Relaxed surfaces of PtTeO3 (P21/m)

Miller indices refer to the conventional cell with roughly a = 4.0 Å, b = 6.6 Å, c = 6.1 Å, beta = 93.0°. A slab's termination, or an adsorbate's site, needn't be the most stable one. Unless it was free, the lattice is the bulk crystal's, which may come from another functional.

A (001) slab (18 O, 6 Pt and 6 Te atoms), relaxed in r2SCAN+rVV10:
30
Lattice="4.0135 0 0 0 6.523 0 0 0 30.4627" pbc="T T F"
Te 1.981 1.631 7.174
O 3.142 0.202 7.476
O 3.142 3.059 7.476
O 1.147 1.631 8.938
Pt 0.013 3.273 9.271
Pt 0.013 6.512 9.271
O 2.885 4.892 9.611
O 0.915 3.487 11.055
O 0.915 6.298 11.055
Te 2.125 4.892 11.437
Te 0.815 1.631 13.075
O 2.024 0.225 13.454
O 2.024 3.037 13.454
O 0.061 1.631 14.901
Pt 2.934 0 15.231
Pt 2.934 3.262 15.231
O 1.792 4.892 15.562
O 3.843 3.486 17.008
O 3.843 6.298 17.008
Te 1.038 4.892 17.388
Te 3.742 1.631 19.026
O 0.939 0.225 19.408
O 0.939 3.036 19.408
O 2.983 1.631 20.852
Pt 1.84 0.011 21.192
Pt 1.84 3.25 21.192
O 0.707 4.892 21.525
O 2.725 3.464 22.987
O 2.725 6.321 22.987
Te 3.886 4.892 23.288
